Relaxed structures: Fm-3m Ag(110) on P21/c Ba2Bi2O5(100)

8 cells of Ag(110) on 2 of Ba2Bi2O5(100), with [3-3-2] along [01-1]; the film is strained by +1.6% and −4.4% in the plane and +2.3% along its normal. The learned potential PET-MAD placed the film on the substrate, for up to three pairs of terminations. DFT then relaxed up to 6 Å on each side of the interface, with the rest of the substrate held and the rest of the film rigid, and the same atoms of each slab alone.

The interface (Ag64Ba24Bi24O60), relaxed in r2SCAN+rVV10:
172
Lattice="6.07 7.5427 0 -6.07 7.5427 0 0 0 48" pbc="T T F"
O -4.266 7.068 7.454
O 1.804 7.068 7.454
Bi -2.243 6.725 7.858
Bi 3.827 6.725 7.858
Bi 0.98 4.936 8.008
Bi 0.98 12.479 8.008
O -3.241 5.273 9.122
O 2.829 5.273 9.122
O 0.858 3.203 9.288
O -2.185 8.211 9.275
O 3.885 8.211 9.275
O 0.858 10.745 9.288
O -0.323 5.824 9.371
O -0.323 13.366 9.371
Ba -4.974 8.241 9.645
Ba 1.096 8.241 9.645
Ba -1.819 3.17 9.781
Ba -1.819 10.713 9.781
Ba 1.201 4.37 11.631
Ba -1.821 6.971 11.596
Ba 4.249 6.971 11.596
Ba 1.201 11.913 11.631
O -0.337 1.786 12.011
O -4.649 6.91 12.002
O 1.421 6.91 12.002
O -0.337 9.328 12.011
O -3.357 9.577 12.049
O 2.713 9.577 12.049
O -1.671 4.449 12.056
O -1.671 11.992 12.056
Bi -1.521 2.849 13.364
Bi -4.556 8.466 13.364
Bi 1.514 8.466 13.364
Bi -1.521 10.391 13.364
O 0.333 3.771 14.281
O -2.702 7.543 14.281
O 3.368 7.543 14.281
O 0.333 11.314 14.281
Bi 2.187 4.694 15.197
Bi -0.849 6.62 15.197
Bi 5.222 6.62 15.197
Bi 2.187 12.237 15.197
O 2.303 3.107 16.52
O -2.051 5.541 16.538
O 4.019 5.541 16.538
O 0.984 5.773 16.538
O -0.732 8.207 16.52
O 5.338 8.207 16.52
O 2.303 10.649 16.52
O 0.984 13.316 16.538
Ba -0.539 3.19 16.925
Ba -3.574 8.124 16.925
Ba 2.496 8.124 16.925
Ba -0.539 10.732 16.925
Ba 2.555 4.353 18.85
Ba -0.48 6.961 18.85
Ba 5.59 6.961 18.85
Ba 2.555 11.896 18.85
O 1.033 1.77 19.237
O 1.033 9.313 19.237
O -2.002 9.544 19.237
O 4.068 9.544 19.237
O -0.287 4.436 19.255
O -3.321 6.878 19.255
O 2.749 6.878 19.255
O -0.287 11.979 19.255
Bi -0.17 2.849 20.578
Bi -3.205 8.466 20.578
Bi 2.865 8.466 20.578
Bi -0.17 10.391 20.578
O 1.684 3.771 21.495
O -1.351 7.543 21.495
O 4.719 7.543 21.495
O 1.684 11.314 21.495
Bi -2.532 4.694 22.411
Bi 3.538 4.694 22.411
Bi 0.503 6.62 22.411
Bi 0.503 14.163 22.411
O -0.687 5.544 23.748
O -3.744 5.788 23.723
O 2.34 5.795 23.733
O -5.457 8.206 23.736
O 0.657 8.2 23.73
O -2.432 3.134 23.767
O -2.425 10.674 23.754
O -0.697 13.102 23.754
Ba 0.807 3.2 24.14
Ba -2.229 8.117 24.097
Ba 3.832 8.136 24.11
Ba 0.8 10.732 24.117
Ba 0.829 6.948 26.034
Ba -5.283 6.968 26.047
Ba -2.107 11.986 26.084
Ba -2.192 4.39 26.153
O 1.219 4.434 26.429
O -1.903 6.879 26.39
O -0.674 9.488 26.36
O 1.041 12.008 26.419
O -0.677 2.079 26.539
O 4.146 6.971 26.483
O -3.794 9.118 26.476
O 2.268 9.229 26.545
Bi -2.059 8.581 27.659
Bi 1.207 2.93 27.842
Bi 3.991 8.617 27.788
Bi 1.018 10.497 27.818
O -2.709 10.756 28.316
O 3.029 11.006 28.533
Ag -2.921 5.001 30.211
Ag 0.118 1.196 30.295
Ag 1.527 6.974 30.295
Ag -1.586 10.803 30.263
Ag -0.704 13.567 30.261
Ag 0.767 4.223 30.412
Ag -2.281 7.828 30.403
Ag 2.384 9.709 30.447
Ag -4.499 6.858 31.694
Ag 0.002 8.858 31.701
Ag 0.76 11.637 31.697
Ag -1.417 3.128 31.785
Ag 3.076 5.118 31.756
Ag -0.745 6.011 31.773
Ag 3.869 7.847 31.773
Ag -3.78 9.774 31.774
Ag 0.07 1.242 33.239
Ag -3.015 5.012 33.187
Ag 1.531 6.956 33.238
Ag -2.25 7.882 33.244
Ag 2.306 9.752 33.245
Ag -1.494 10.713 33.195
Ag -0.694 13.521 33.231
Ag 0.813 4.122 33.264
Ag -1.475 3.155 34.705
Ag 3.083 5.054 34.7
Ag -0.736 5.986 34.701
Ag -4.503 6.913 34.693
Ag 3.837 7.866 34.705
Ag 0.026 8.819 34.702
Ag -3.755 9.759 34.72
Ag 0.793 11.637 34.703
Ag 0.038 1.27 36.171
Ag 0.797 4.099 36.171
Ag -2.997 5.042 36.171
Ag 1.555 6.927 36.171
Ag -2.238 7.87 36.171
Ag 2.314 9.756 36.171
Ag -1.48 10.699 36.171
Ag -0.721 13.527 36.171
Ag -1.477 3.156 37.636
Ag 3.075 5.041 37.636
Ag -0.719 5.984 37.636
Ag -4.512 6.927 37.636
Ag 3.834 7.87 37.636
Ag 0.04 8.813 37.636
Ag -3.754 9.756 37.636
Ag 0.799 11.641 37.636
Ag 0.04 1.269 39.148
Ag 0.799 4.098 39.148
Ag -2.995 5.04 39.148
Ag 1.558 6.926 39.148
Ag -2.236 7.869 39.148
Ag 2.317 9.755 39.148
Ag -1.477 10.697 39.148
Ag -0.718 13.526 39.148
Ag -1.474 3.155 40.534
Ag 3.078 5.041 40.534
Ag -0.716 5.984 40.534
Ag -4.509 6.927 40.534
Ag 3.837 7.87 40.534
Ag 0.043 8.812 40.534
Ag -3.75 9.755 40.534
Ag 0.802 11.641 40.534

The strained slab of Fm-3m Ag(110) alone (Ag64), relaxed in r2SCAN+rVV10:
64
Lattice="6.07 7.5427 0 -6.07 7.5427 0 0 0 24" pbc="T T F"
Ag 0.052 1.244 6.893
Ag 0.808 4.076 6.893
Ag -2.996 5.018 6.894
Ag 1.566 6.906 6.892
Ag -2.243 7.843 6.897
Ag 2.32 9.731 6.893
Ag -1.473 10.672 6.894
Ag -0.71 13.498 6.893
Ag -1.468 3.133 8.274
Ag 3.083 5.018 8.281
Ag -0.712 5.965 8.273
Ag -4.509 6.901 8.289
Ag 3.846 7.845 8.277
Ag 0.046 8.788 8.281
Ag -3.748 9.733 8.284
Ag 0.804 11.616 8.285
Ag 0.045 1.249 9.799
Ag 0.804 4.078 9.797
Ag -2.984 5.016 9.797
Ag 1.567 6.904 9.796
Ag -2.229 7.845 9.801
Ag 2.326 9.731 9.796
Ag -1.472 10.673 9.799
Ag -0.715 13.502 9.8
Ag -1.47 3.131 11.261
Ag 3.081 5.014 11.262
Ag -0.712 5.959 11.259
Ag -4.507 6.899 11.259
Ag 3.839 7.844 11.261
Ag 0.048 8.787 11.261
Ag -3.749 9.728 11.261
Ag 0.807 11.615 11.259
Ag 0.047 1.243 12.745
Ag 0.805 4.071 12.745
Ag -2.988 5.014 12.745
Ag 1.564 6.9 12.745
Ag -2.23 7.843 12.745
Ag 2.323 9.728 12.745
Ag -1.471 10.671 12.745
Ag -0.712 13.5 12.745
Ag -1.469 3.128 14.209
Ag 3.084 5.014 14.209
Ag -0.71 5.957 14.209
Ag -4.504 6.9 14.209
Ag 3.842 7.842 14.209
Ag 0.049 8.785 14.209
Ag -3.745 9.728 14.209
Ag 0.807 11.614 14.209
Ag 0.049 1.242 15.722
Ag 0.808 4.07 15.722
Ag -2.986 5.013 15.722
Ag 1.567 6.899 15.722
Ag -2.227 7.841 15.722
Ag 2.325 9.727 15.722
Ag -1.468 10.67 15.722
Ag -0.71 13.498 15.722
Ag -1.466 3.128 17.108
Ag 3.087 5.014 17.108
Ag -0.707 5.956 17.108
Ag -4.5 6.899 17.108
Ag 3.846 7.842 17.108
Ag 0.052 8.785 17.108
Ag -3.742 9.728 17.108
Ag 0.811 11.613 17.108
